Relaxed structures from a DFT study of an adlayer of Cp on Al-terminated θ-CuAl2(001)

They can include metastable forms and reference structures, such as a clean host or a free molecule. Learned potentials proposed many of the starting structures, and made any amorphous part.

A slab (Al80C30Cu30H30), relaxed in rev-vdW-DF2 with the first 60 atoms held:
170
Lattice="13.5152 0 0 0 13.5152 0 0 0 25" pbc="T T F"
Al 2.275 0.068 6
Al 5.474 0.428 6
Al 13.447 2.275 6
Al 3.131 2.635 6
Al 7.681 2.771 6
Al 10.88 3.131 6
Al 5.338 4.978 6
Al 8.537 5.338 6
Al 13.087 5.474 6
Al 2.771 5.834 6
Al 10.744 7.681 6
Al 0.428 8.041 6
Al 4.978 8.177 6
Al 8.177 8.537 6
Al 2.635 10.384 6
Al 5.834 10.744 6
Al 10.384 10.88 6
Al 0.068 11.24 6
Al 8.041 13.087 6
Al 11.24 13.447 6
Cu 0 0 7.218
Cu 9.461 1.352 7.218
Cu 5.406 2.703 7.218
Cu 1.352 4.055 7.218
Cu 10.812 5.406 7.218
Cu 6.758 6.758 7.218
Cu 2.703 8.109 7.218
Cu 12.164 9.461 7.218
Cu 8.109 10.812 7.218
Cu 4.055 12.164 7.218
Al 3.987 0.924 8.435
Al 7.186 1.284 8.435
Al 11.736 1.419 8.435
Al 1.419 1.779 8.435
Al 9.393 3.627 8.435
Al 12.591 3.987 8.435
Al 3.627 4.122 8.435
Al 6.826 4.482 8.435
Al 1.284 6.33 8.435
Al 4.482 6.69 8.435
Al 9.033 6.826 8.435
Al 12.232 7.186 8.435
Al 6.69 9.033 8.435
Al 9.889 9.393 8.435
Al 0.924 9.529 8.435
Al 4.122 9.889 8.435
Al 12.096 11.736 8.435
Al 1.779 12.096 8.435
Al 6.33 12.232 8.435
Al 9.529 12.591 8.435
Cu 0 0 9.653
Cu 9.461 1.352 9.653
Cu 5.406 2.703 9.653
Cu 1.352 4.055 9.653
Cu 10.812 5.406 9.653
Cu 6.758 6.758 9.653
Cu 2.703 8.109 9.653
Cu 12.164 9.461 9.653
Cu 8.109 10.812 9.653
Cu 4.055 12.164 9.653
Al 2.293 0.083 10.794
Al 13.449 2.242 10.833
Al 10.916 3.101 10.756
Al 5.361 4.968 10.801
Al 13.107 5.467 10.826
Al 2.793 5.797 10.837
Al 10.706 7.663 10.78
Al 0.431 8.006 10.774
Al 8.161 8.532 10.824
Al 5.816 10.69 10.831
Al 0.109 11.207 10.83
Al 3.144 2.62 10.864
Al 7.686 2.81 10.871
Al 8.532 5.33 10.923
Al 4.972 8.181 10.885
Al 2.616 10.355 10.854
Al 10.406 10.896 10.891
Al 7.976 13.094 10.869
Al 11.257 13.443 10.925
Al 5.446 0.44 10.956
Cu 4.039 12.136 12.04
Cu 9.459 1.347 12.059
Cu 1.363 4.014 12.105
Cu 10.816 5.357 12.1
Cu 6.778 6.786 12.121
Cu 12.202 9.4 12.088
Cu 8.103 10.781 12.14
Cu 5.369 2.701 12.2
Cu 2.699 8.029 12.153
Cu 0.004 13.469 12.152
Al 12.598 3.793 13.038
Al 4.494 6.489 13.037
Al 9.91 9.17 13.008
Al 1.54 1.685 13.063
Al 12.263 7.062 13.067
Al 9.492 12.603 13.097
Al 7.254 1.404 13.187
Al 3.971 9.902 13.193
Al 12.325 11.579 13.204
Al 6.234 12.03 13.18
Al 1.851 12.13 13.16
Al 9.84 3.43 13.264
Al 6.615 4.563 13.295
Al 1.369 6.133 13.33
Al 9.063 6.673 13.328
Al 4.035 0.804 13.39
Al 11.713 1.277 13.377
Al 3.51 3.963 13.408
Al 0.737 8.863 13.393
Al 7.165 8.859 13.478
C 2.007 11.016 14.893
C 10.406 12.67 14.925
C 7.805 4.586 14.976
C 6.123 12.985 14.975
C 7.109 0.657 15.116
C 8.99 3.609 15.118
C 3.39 10.362 15.146
C 11.59 11.699 15.126
C 4.765 0.169 15.227
C 11.067 0.525 15.2
C 8.508 5.935 15.17
C 1.034 9.841 15.151
H 5.964 10.005 15.312
H 8.129 0.367 15.403
H 8.742 2.588 15.429
H 11.305 10.667 15.391
C 2.944 4.161 15.546
H 7.868 6.744 15.537
C 6.798 9.308 15.488
H 0.037 10.127 15.506
H 8.519 10.796 15.532
H 4.157 11.057 15.513
H 10.373 1.3 15.559
C 2.219 5.428 15.582
H 3.963 13.027 15.594
H 2.692 6.408 15.653
H 1.846 11.797 15.674
H 9.648 12.472 15.716
C 1.974 3.143 15.847
H 7.097 4.421 15.823
H 6.326 12.264 15.799
H 3.99 4.09 15.867
C 9.987 4.319 15.941
C 0.868 5.14 15.854
H 2.192 2.082 15.964
C 0.718 3.734 15.98
C 9.709 5.653 15.962
H 0.07 5.873 15.968
C 1.779 8.933 16.049
C 3.104 9.22 16.037
C 8.047 9.925 15.98
C 12.186 0.212 16.106
C 5.106 1.291 16.122
C 6.43 1.577 16.057
C 12.486 12.403 16.067
H 13.295 3.212 16.165
H 10.858 3.839 16.392
H 10.313 6.425 16.444
H 5.651 7.574 16.418
C 6.509 8.244 16.463
H 6.922 2.392 16.587
H 1.312 8.115 16.601
H 3.873 8.688 16.595
H 13.31 11.935 16.606
H 12.733 0.958 16.688
H 4.38 1.834 16.729
C 8.473 9.241 17.09
C 7.511 8.213 17.399
H 9.379 9.449 17.659
H 7.593 7.503 18.222

A slab (Al80C40Cu30H40), relaxed in rev-vdW-DF2 with the first 60 atoms held:
190
Lattice="13.5152 0 0 0 13.5152 0 0 0 25" pbc="T T F"
Al 2.275 0.068 6
Al 5.474 0.428 6
Al 13.447 2.275 6
Al 3.131 2.635 6
Al 7.681 2.771 6
Al 10.88 3.131 6
Al 5.338 4.978 6
Al 8.537 5.338 6
Al 13.087 5.474 6
Al 2.771 5.834 6
Al 10.744 7.681 6
Al 0.428 8.041 6
Al 4.978 8.177 6
Al 8.177 8.537 6
Al 2.635 10.384 6
Al 5.834 10.744 6
Al 10.384 10.88 6
Al 0.068 11.24 6
Al 8.041 13.087 6
Al 11.24 13.447 6
Cu 0 0 7.218
Cu 9.461 1.352 7.218
Cu 5.406 2.703 7.218
Cu 1.352 4.055 7.218
Cu 10.812 5.406 7.218
Cu 6.758 6.758 7.218
Cu 2.703 8.109 7.218
Cu 12.164 9.461 7.218
Cu 8.109 10.812 7.218
Cu 4.055 12.164 7.218
Al 3.987 0.924 8.435
Al 7.186 1.284 8.435
Al 11.736 1.419 8.435
Al 1.419 1.779 8.435
Al 9.393 3.627 8.435
Al 12.591 3.987 8.435
Al 3.627 4.122 8.435
Al 6.826 4.482 8.435
Al 1.284 6.33 8.435
Al 4.482 6.69 8.435
Al 9.033 6.826 8.435
Al 12.232 7.186 8.435
Al 6.69 9.033 8.435
Al 9.889 9.393 8.435
Al 0.924 9.529 8.435
Al 4.122 9.889 8.435
Al 12.096 11.736 8.435
Al 1.779 12.096 8.435
Al 6.33 12.232 8.435
Al 9.529 12.591 8.435
Cu 0 0 9.653
Cu 9.461 1.352 9.653
Cu 5.406 2.703 9.653
Cu 1.352 4.055 9.653
Cu 10.812 5.406 9.653
Cu 6.758 6.758 9.653
Cu 2.703 8.109 9.653
Cu 12.164 9.461 9.653
Cu 8.109 10.812 9.653
Cu 4.055 12.164 9.653
Al 2.32 0.087 10.819
Al 5.479 0.448 10.794
Al 13.393 2.274 10.838
Al 5.338 4.963 10.814
Al 8.497 5.265 10.802
Al 13.106 5.48 10.843
Al 2.818 5.803 10.752
Al 10.672 7.717 10.804
Al 0.426 7.979 10.829
Al 4.993 8.17 10.84
Al 10.405 10.932 10.78
Al 11.263 13.488 10.833
Al 3.164 2.637 10.863
Al 10.884 3.13 10.893
Al 8.126 8.57 10.925
Al 2.679 10.386 10.916
Al 5.899 10.777 10.905
Al 0.086 11.229 10.91
Al 8.023 13.122 10.862
Al 7.673 2.715 10.983
Cu 1.395 3.995 12.016
Cu 5.369 2.721 12.114
Cu 10.841 5.423 12.091
Cu 6.687 6.761 12.128
Cu 2.762 8.036 12.127
Cu 12.142 9.455 12.058
Cu 4.177 12.176 12.149
Cu 9.53 1.386 12.201
Cu 8.127 10.858 12.159
Cu 0.013 13.467 12.159
Al 1.505 1.73 12.983
Al 9.042 6.84 12.972
Al 0.951 9.413 13.016
Al 4.391 9.786 13.045
Al 9.713 12.593 13.033
Al 12.667 4.053 13.12
Al 12.122 7.26 13.145
Al 9.388 3.748 13.201
Al 1.563 6.144 13.164
Al 1.939 12.242 13.162
Al 6.416 4.643 13.328
Al 10.06 9.882 13.343
Al 4.671 0.764 13.424
Al 3.562 4.052 13.382
Al 6.907 8.951 13.424
Al 12.28 11.612 13.435
Al 7.289 1.518 13.492
Al 6.472 12.28 13.471
Al 11.754 0.914 13.566
Al 4.441 6.813 13.552
C 2.397 1.778 14.798
C 0.375 5.941 14.811
C 9.118 7.741 14.774
C 0.945 10.253 14.836
C 7.561 2.737 15.12
C 13.137 4.622 15.063
C 12.813 7.006 15.07
C 10.026 8.924 15.143
C 1.875 11.456 15.071
C 3.624 0.94 15.183
H 11.48 2.565 15.215
C 2.822 3.189 15.22
C 8.914 3.439 15.236
C 7.747 8.238 15.243
H 6.782 10.605 15.189
C 13.091 10.831 15.209
C 6.631 3.941 15.284
H 11.081 8.672 15.291
H 2.925 11.191 15.259
H 1.552 1.436 15.437
H 0.248 3.789 15.397
H 2.015 3.903 15.414
H 9.405 6.867 15.401
H 13.216 7.972 15.408
H 3.445 13.397 15.404
H 9.753 2.799 15.51
H 5.59 3.714 15.528
H 7.036 7.434 15.454
H 1.236 9.445 15.544
H 12.33 10.105 15.52
C 6.632 11.658 15.458
C 11.719 1.544 15.564
H 1.153 6.045 15.594
H 8.812 12.259 15.594
C 4.512 7.147 15.658
H 9.63 0.654 15.785
H 5.442 6.581 15.79
H 5.305 9.264 15.878
H 7.432 2.076 16.01
C 12.067 5 15.999
C 11.882 6.343 16.008
C 7.804 12.351 15.996
C 8.684 4.578 16.122
C 4.503 8.558 16.058
C 1.182 12.267 16.082
C 10.6 0.844 16.236
C 7.351 4.857 16.167
C 13.386 11.9 16.157
C 4.268 1.701 16.255
C 3.779 2.972 16.3
H 3.07 5.524 16.293
C 3.326 6.579 16.298
C 9.358 9.546 16.293
C 8.063 9.133 16.367
H 4.564 11.497 16.377
C 5.566 11.918 16.423
H 0.192 2.149 16.515
C 12.766 1.615 16.602
H 11.516 4.278 16.603
H 9.462 5.124 16.648
H 11.143 6.872 16.611
H 1.633 13.085 16.643
H 6.899 5.659 16.751
C 3.363 8.807 16.793
H 12.632 12.373 16.78
H 5.072 1.31 16.872
C 2.633 7.58 16.941
H 4.102 3.738 17.007
H 9.829 10.276 16.953
H 7.34 9.468 17.113
C 7.436 13.03 17.137
H 3.069 9.766 17.22
C 6.055 12.735 17.413
C 10.98 0.506 17.507
H 1.698 7.464 17.489
H 8.076 0.15 17.746
C 12.313 1.013 17.742
H 10.381 13.467 18.23
H 5.496 13.099 18.276
H 12.863 0.928 18.678

A slab (Al80C40Cu30H40), relaxed in rev-vdW-DF2 with the first 60 atoms held:
190
Lattice="13.5152 0 0 0 13.5152 0 0 0 25" pbc="T T F"
Al 2.275 0.068 6
Al 5.474 0.428 6
Al 13.447 2.275 6
Al 3.131 2.635 6
Al 7.681 2.771 6
Al 10.88 3.131 6
Al 5.338 4.978 6
Al 8.537 5.338 6
Al 13.087 5.474 6
Al 2.771 5.834 6
Al 10.744 7.681 6
Al 0.428 8.041 6
Al 4.978 8.177 6
Al 8.177 8.537 6
Al 2.635 10.384 6
Al 5.834 10.744 6
Al 10.384 10.88 6
Al 0.068 11.24 6
Al 8.041 13.087 6
Al 11.24 13.447 6
Cu 0 0 7.218
Cu 9.461 1.352 7.218
Cu 5.406 2.703 7.218
Cu 1.352 4.055 7.218
Cu 10.812 5.406 7.218
Cu 6.758 6.758 7.218
Cu 2.703 8.109 7.218
Cu 12.164 9.461 7.218
Cu 8.109 10.812 7.218
Cu 4.055 12.164 7.218
Al 3.987 0.924 8.435
Al 7.186 1.284 8.435
Al 11.736 1.419 8.435
Al 1.419 1.779 8.435
Al 9.393 3.627 8.435
Al 12.591 3.987 8.435
Al 3.627 4.122 8.435
Al 6.826 4.482 8.435
Al 1.284 6.33 8.435
Al 4.482 6.69 8.435
Al 9.033 6.826 8.435
Al 12.232 7.186 8.435
Al 6.69 9.033 8.435
Al 9.889 9.393 8.435
Al 0.924 9.529 8.435
Al 4.122 9.889 8.435
Al 12.096 11.736 8.435
Al 1.779 12.096 8.435
Al 6.33 12.232 8.435
Al 9.529 12.591 8.435
Cu 0 0 9.653
Cu 9.461 1.352 9.653
Cu 5.406 2.703 9.653
Cu 1.352 4.055 9.653
Cu 10.812 5.406 9.653
Cu 6.758 6.758 9.653
Cu 2.703 8.109 9.653
Cu 12.164 9.461 9.653
Cu 8.109 10.812 9.653
Cu 4.055 12.164 9.653
Al 2.313 0.127 10.709
Al 3.16 2.663 10.823
Al 7.654 2.818 10.803
Al 5.335 4.977 10.764
Al 8.515 5.353 10.841
Al 2.828 5.804 10.803
Al 10.767 7.673 10.812
Al 0.387 7.971 10.836
Al 8.255 8.508 10.75
Al 2.604 10.406 10.824
Al 5.835 10.688 10.758
Al 10.409 10.868 10.834
Al 7.96 13.103 10.847
Al 11.243 13.468 10.811
Al 5.426 0.452 10.943
Al 13.413 2.306 10.856
Al 10.918 3.134 10.87
Al 13.07 5.438 10.878
Al 4.959 8.111 10.869
Al 0.061 11.25 10.853
Cu 13.491 0.047 12.134
Cu 9.459 1.376 12.119
Cu 5.324 2.745 12.138
Cu 1.41 4.014 12.09
Cu 10.794 5.442 12.14
Cu 2.702 8.083 12.146
Cu 8.198 10.777 12.089
Cu 4.084 12.132 12.117
Cu 6.677 6.72 12.173
Cu 12.12 9.455 12.15
Al 1.614 1.727 12.948
Al 9.183 3.702 12.933
Al 0.957 9.659 12.93
Al 7.161 1.304 13.043
Al 1.225 6.298 12.978
Al 4.281 9.79 13.013
Al 9.682 12.559 12.95
Al 8.967 6.988 13.11
Al 6.819 8.995 13.065
Al 12.608 4.035 13.213
Al 12.156 11.751 13.16
Al 1.926 12.524 13.186
Al 6.253 11.756 13.265
Al 4.109 0.822 13.414
Al 11.625 1.147 13.436
Al 6.085 4.699 13.386
Al 11.618 7.41 13.466
Al 3.464 3.913 13.586
Al 9.863 9.588 13.606
Al 4.24 6.806 13.651
C 0.272 6.114 14.747
C 6.623 0.618 14.871
C 1.149 10.21 15.016
C 8.301 3.635 15.118
C 13.213 4.733 15.118
C 6.761 12.61 15.052
C 5.132 0.85 15.196
H 10.786 2.47 15.223
H 8.403 2.556 15.218
C 12.685 7.088 15.198
C 1.951 11.415 15.219
H 0.449 3.971 15.338
H 10.422 4.335 15.272
C 7.049 4.364 15.321
C 9.358 4.553 15.275
H 1.55 9.23 15.305
H 12.453 9.935 15.307
C 13.307 10.604 15.304
H 3.036 11.429 15.322
H 7.782 12.269 15.277
H 1.143 6.302 15.415
H 7.392 10.225 15.408
H 9.238 0.302 15.493
C 11.187 1.479 15.482
H 1.312 2.15 15.498
H 2.351 4.625 15.493
C 8.818 5.838 15.546
H 13.071 8.07 15.498
H 4.908 1.856 15.581
C 7.433 5.706 15.648
H 9.895 11.203 15.557
C 13.26 11.973 15.569
C 1.085 12.472 15.554
H 7.225 1.103 15.673
C 2.958 3.717 15.65
H 6.17 3.862 15.745
H 5.62 9.108 15.693
C 9.644 10.137 15.672
H 9.386 6.729 15.802
C 4.271 7.282 15.764
H 1.389 13.484 15.815
H 5.016 6.497 15.939
H 6.774 6.529 15.905
C 8.24 9.78 15.921
H 12.375 12.538 15.851
C 10.181 0.526 15.987
C 2.172 2.538 16.047
C 4.694 8.663 16.043
C 5.727 12.273 16.057
C 4.802 13.263 16.123
C 12.299 5.028 16.23
C 11.999 6.35 16.278
C 12.211 1.522 16.538
H 13.076 2.18 16.546
C 3.052 7.115 16.566
H 5.701 11.334 16.611
C 3.935 3.865 16.742
C 10.381 9.406 16.707
H 3.908 13.248 16.748
H 2.552 6.169 16.753
H 11.911 4.271 16.914
H 4.617 4.703 16.864
C 3.765 9.264 16.861
H 11.446 9.495 16.911
H 11.317 6.814 16.988
C 8.173 8.868 16.952
C 10.611 0.014 17.186
C 2.667 2.024 17.217
C 2.747 8.303 17.186
H 3.797 10.289 17.229
H 7.266 8.413 17.347
C 9.501 8.649 17.446
C 11.864 0.644 17.532
C 3.765 2.85 17.649
H 2.292 1.148 17.747
H 10.095 12.776 17.782
H 1.901 8.477 17.851
H 9.758 7.999 18.282
H 12.439 0.444 18.436
H 4.351 2.696 18.555

A slab (Al80C40Cu30H40), relaxed in rev-vdW-DF2 with the first 60 atoms held:
190
Lattice="13.5152 0 0 0 13.5152 0 0 0 25" pbc="T T F"
Al 2.275 0.068 6
Al 5.474 0.428 6
Al 13.447 2.275 6
Al 3.131 2.635 6
Al 7.681 2.771 6
Al 10.88 3.131 6
Al 5.338 4.978 6
Al 8.537 5.338 6
Al 13.087 5.474 6
Al 2.771 5.834 6
Al 10.744 7.681 6
Al 0.428 8.041 6
Al 4.978 8.177 6
Al 8.177 8.537 6
Al 2.635 10.384 6
Al 5.834 10.744 6
Al 10.384 10.88 6
Al 0.068 11.24 6
Al 8.041 13.087 6
Al 11.24 13.447 6
Cu 0 0 7.218
Cu 9.461 1.352 7.218
Cu 5.406 2.703 7.218
Cu 1.352 4.055 7.218
Cu 10.812 5.406 7.218
Cu 6.758 6.758 7.218
Cu 2.703 8.109 7.218
Cu 12.164 9.461 7.218
Cu 8.109 10.812 7.218
Cu 4.055 12.164 7.218
Al 3.987 0.924 8.435
Al 7.186 1.284 8.435
Al 11.736 1.419 8.435
Al 1.419 1.779 8.435
Al 9.393 3.627 8.435
Al 12.591 3.987 8.435
Al 3.627 4.122 8.435
Al 6.826 4.482 8.435
Al 1.284 6.33 8.435
Al 4.482 6.69 8.435
Al 9.033 6.826 8.435
Al 12.232 7.186 8.435
Al 6.69 9.033 8.435
Al 9.889 9.393 8.435
Al 0.924 9.529 8.435
Al 4.122 9.889 8.435
Al 12.096 11.736 8.435
Al 1.779 12.096 8.435
Al 6.33 12.232 8.435
Al 9.529 12.591 8.435
Cu 0 0 9.653
Cu 9.461 1.352 9.653
Cu 5.406 2.703 9.653
Cu 1.352 4.055 9.653
Cu 10.812 5.406 9.653
Cu 6.758 6.758 9.653
Cu 2.703 8.109 9.653
Cu 12.164 9.461 9.653
Cu 8.109 10.812 9.653
Cu 4.055 12.164 9.653
Al 2.298 0.096 10.761
Al 3.156 2.652 10.823
Al 7.691 2.833 10.816
Al 5.349 4.979 10.815
Al 2.831 5.802 10.811
Al 10.761 7.669 10.801
Al 0.395 7.984 10.825
Al 4.977 8.151 10.847
Al 8.227 8.501 10.804
Al 2.606 10.414 10.83
Al 5.843 10.717 10.791
Al 11.251 13.451 10.807
Al 5.46 0.452 10.935
Al 13.399 2.301 10.853
Al 10.884 3.151 10.907
Al 13.079 5.457 10.858
Al 10.395 10.818 10.866
Al 0.045 11.242 10.893
Al 7.989 13.09 10.868
Al 8.537 5.39 10.959
Cu 13.506 0.03 12.144
Cu 9.494 1.347 12.128
Cu 5.344 2.734 12.12
Cu 1.409 4.034 12.092
Cu 10.793 5.46 12.147
Cu 6.712 6.749 12.119
Cu 2.716 8.067 12.095
Cu 12.107 9.412 12.123
Cu 8.168 10.736 12.137
Cu 4.096 12.154 12.122
Al 9.711 12.494 12.942
Al 1.596 1.767 12.973
Al 1.248 6.323 13.012
Al 0.98 9.578 12.963
Al 7.221 1.389 13.099
Al 9.287 3.628 13.134
Al 4.216 9.811 13.059
Al 12.645 4.147 13.225
Al 6.779 8.947 13.192
Al 6.222 11.719 13.334
Al 12.217 11.671 13.286
Al 1.982 12.631 13.302
Al 4.137 0.883 13.4
Al 6.384 4.579 13.362
Al 4.474 6.807 13.369
Al 11.616 0.908 13.514
Al 3.539 3.94 13.541
Al 8.832 6.747 13.502
Al 11.524 7.425 13.486
Al 9.767 9.497 13.723
C 0.289 6.145 14.803
C 0.955 10.446 14.789
C 6.642 0.627 14.875
H 10.814 2.43 15.128
C 8.421 5.56 15.108
C 13.068 10.949 15.069
C 1.816 11.668 15.109
C 6.732 12.626 15.104
C 5.172 0.931 15.201
C 9.262 4.292 15.163
C 13.198 4.766 15.152
C 12.674 7.124 15.169
H 10.34 4.444 15.293
C 7.032 4.96 15.334
H 12.315 10.186 15.273
H 0.42 4.008 15.427
C 4.342 7.256 15.416
H 2.866 11.492 15.377
H 7.729 12.241 15.357
H 9.304 0.251 15.531
C 11.231 1.47 15.477
H 4.966 1.955 15.542
H 1.372 2.251 15.486
H 2.406 4.758 15.476
H 1.12 6.301 15.53
H 2.202 7.971 15.501
H 13.013 8.128 15.466
H 1.199 9.635 15.505
H 7.287 1.135 15.623
C 3.013 3.846 15.62
H 7.445 10.07 15.625
H 9.873 11.284 15.567
H 6.236 5.63 15.66
H 4.146 6.205 15.671
C 3.236 8.146 15.777
C 9.714 10.213 15.764
C 10.209 0.564 16.049
C 2.216 2.67 16.035
H 8.683 6.182 16
C 13.208 12.079 15.96
C 0.996 12.507 15.978
C 8.559 3.389 16.065
C 7.251 3.77 16.148
H 6.516 7.438 16.07
C 5.51 7.843 16.088
C 8.366 9.733 16.095
C 5.648 12.333 16.057
C 4.762 13.364 16.101
C 12.197 5.073 16.18
C 11.892 6.396 16.186
H 13.06 2.317 16.544
H 8.993 2.51 16.538
H 12.378 12.556 16.471
H 1.353 13.401 16.488
C 12.189 1.669 16.58
C 3.708 9.162 16.574
H 5.537 11.385 16.576
H 6.467 3.237 16.684
C 3.979 4.006 16.727
H 3.84 13.376 16.681
H 11.754 4.323 16.837
H 4.696 4.814 16.832
H 11.13 6.866 16.804
C 5.115 8.962 16.777
C 10.575 9.594 16.774
H 11.631 9.799 16.929
H 3.113 9.965 17.011
C 8.456 8.837 17.144
C 2.691 2.188 17.225
C 10.555 0.25 17.336
H 5.762 9.587 17.39
H 7.639 8.29 17.607
C 9.816 8.77 17.573
C 11.775 0.954 17.67
C 3.787 3.018 17.654
H 2.305 1.331 17.776
H 10.008 13.096 18.001
H 10.182 8.18 18.413
H 12.285 0.904 18.632
H 4.356 2.884 18.573

A slab (Al80C40Cu30H40), relaxed in rev-vdW-DF2 with the first 60 atoms held:
190
Lattice="13.5152 0 0 0 13.5152 0 0 0 25" pbc="T T F"
Al 2.275 0.068 6
Al 5.474 0.428 6
Al 13.447 2.275 6
Al 3.131 2.635 6
Al 7.681 2.771 6
Al 10.88 3.131 6
Al 5.338 4.978 6
Al 8.537 5.338 6
Al 13.087 5.474 6
Al 2.771 5.834 6
Al 10.744 7.681 6
Al 0.428 8.041 6
Al 4.978 8.177 6
Al 8.177 8.537 6
Al 2.635 10.384 6
Al 5.834 10.744 6
Al 10.384 10.88 6
Al 0.068 11.24 6
Al 8.041 13.087 6
Al 11.24 13.447 6
Cu 0 0 7.218
Cu 9.461 1.352 7.218
Cu 5.406 2.703 7.218
Cu 1.352 4.055 7.218
Cu 10.812 5.406 7.218
Cu 6.758 6.758 7.218
Cu 2.703 8.109 7.218
Cu 12.164 9.461 7.218
Cu 8.109 10.812 7.218
Cu 4.055 12.164 7.218
Al 3.987 0.924 8.435
Al 7.186 1.284 8.435
Al 11.736 1.419 8.435
Al 1.419 1.779 8.435
Al 9.393 3.627 8.435
Al 12.591 3.987 8.435
Al 3.627 4.122 8.435
Al 6.826 4.482 8.435
Al 1.284 6.33 8.435
Al 4.482 6.69 8.435
Al 9.033 6.826 8.435
Al 12.232 7.186 8.435
Al 6.69 9.033 8.435
Al 9.889 9.393 8.435
Al 0.924 9.529 8.435
Al 4.122 9.889 8.435
Al 12.096 11.736 8.435
Al 1.779 12.096 8.435
Al 6.33 12.232 8.435
Al 9.529 12.591 8.435
Cu 0 0 9.653
Cu 9.461 1.352 9.653
Cu 5.406 2.703 9.653
Cu 1.352 4.055 9.653
Cu 10.812 5.406 9.653
Cu 6.758 6.758 9.653
Cu 2.703 8.109 9.653
Cu 12.164 9.461 9.653
Cu 8.109 10.812 9.653
Cu 4.055 12.164 9.653
Al 13.1 5.5 10.743
Al 11.22 13.399 10.74
Al 5.524 0.394 10.762
Al 7.704 2.867 10.812
Al 5.305 4.985 10.762
Al 0.426 8.024 10.77
Al 8.17 8.543 10.767
Al 2.617 10.376 10.759
Al 2.293 0.041 10.919
Al 13.449 2.287 10.885
Al 3.137 2.629 10.901
Al 10.95 3.142 10.893
Al 8.558 5.426 10.922
Al 2.735 5.827 10.852
Al 10.694 7.707 10.867
Al 4.989 8.222 10.852
Al 5.843 10.708 10.866
Al 10.36 10.836 10.861
Al 0.086 11.234 10.856
Al 8.101 13.055 10.876
Cu 9.514 1.375 12.12
Cu 5.424 2.686 12.099
Cu 10.846 5.463 12.095
Cu 6.768 6.798 12.117
Cu 2.679 8.069 12.101
Cu 12.1 9.478 12.128
Cu 4.011 12.118 12.145
Cu 0.049 13.481 12.147
Cu 1.378 4.098 12.152
Cu 8.214 10.835 12.208
Al 4.415 6.54 12.927
Al 7.239 1.182 13.011
Al 1.563 1.73 13.021
Al 9.288 3.685 12.988
Al 12.45 7.197 13.008
Al 11.852 11.845 12.963
Al 11.793 1.364 13.127
Al 0.882 9.526 13.056
Al 6.348 12.148 13.09
Al 4.596 0.713 13.337
Al 12.795 4.495 13.291
Al 6.321 4.66 13.309
Al 7.234 8.883 13.313
Al 3.639 9.99 13.284
Al 3.618 3.996 13.372
Al 9.023 6.751 13.414
Al 9.968 9.377 13.53
Al 1.639 12.044 13.54
Al 9.424 12.814 13.548
Al 1.503 6.34 13.618
C 2.526 1.797 14.814
C 8.657 4.187 14.845
C 3.725 0.889 15.143
C 11.8 2.326 15.109
C 7.136 4.14 15.097
H 11.225 4.497 15.123
H 2.489 7.841 15.112
H 12.369 8.462 15.123
H 10.757 1.986 15.179
C 3.043 3.193 15.176
C 12.059 3.792 15.161
C 8.999 5.65 15.195
H 6.72 3.144 15.307
C 5.238 8.644 15.34
C 4.329 9.745 15.34
H 12.505 12.079 15.315
H 4.963 7.592 15.365
C 6.562 9.142 15.409
H 10.96 10.684 15.401
H 3.443 13.382 15.411
H 1.705 1.565 15.521
H 2.255 3.894 15.486
H 10.026 5.84 15.54
H 6.853 0.092 15.594
H 9.146 3.497 15.572
C 2.084 6.93 15.584
C 10.532 9.688 15.573
C 6.46 10.575 15.597
C 5.133 10.936 15.559
H 8.885 11.787 15.626
C 1.211 12.378 15.613
C 9.011 12.875 15.636
H 1.234 13.47 15.575
H 7.416 8.55 15.749
C 11.454 8.559 15.704
H 3.298 9.667 15.704
H 4.753 11.945 15.684
H 7.279 11.246 15.81
C 13.424 11.739 15.795
H 3.985 5.727 15.879
C 7.87 0.228 15.955
C 12.73 1.752 16.037
C 13.111 3.991 16.1
C 6.9 5.189 16.105
C 4.481 1.64 16.165
C 4.091 2.938 16.182
C 7.956 6.041 16.156
H 12.793 0.692 16.275
C 3.063 6.109 16.312
H 0.004 4.962 16.389
H 0.193 7.869 16.421
C 10.093 13.358 16.488
C 0.014 2.748 16.598
C 1.034 7.205 16.576
C 2.075 11.71 16.584
H 11.061 12.874 16.591
H 5.981 5.303 16.681
C 9.618 9.541 16.703
C 0.023 10.723 16.72
H 5.274 1.21 16.78
C 8.289 1.202 16.838
H 4.518 3.705 16.826
H 8.025 6.916 16.798
C 11.062 7.769 16.765
H 3.095 11.994 16.826
H 8.858 10.258 17.004
H 11.549 6.851 17.098
H 12.741 10.066 17.059
C 9.661 0.954 17.177
H 7.683 2.02 17.226
C 1.371 10.704 17.205
H 0.822 2.594 17.313
C 9.935 8.391 17.393
C 2.594 5.86 17.575
C 1.337 6.553 17.742
H 10.257 1.551 17.868
H 1.759 10.013 17.954
H 3.076 5.239 18.33
H 9.429 8.023 18.285
H 0.739 6.56 18.654
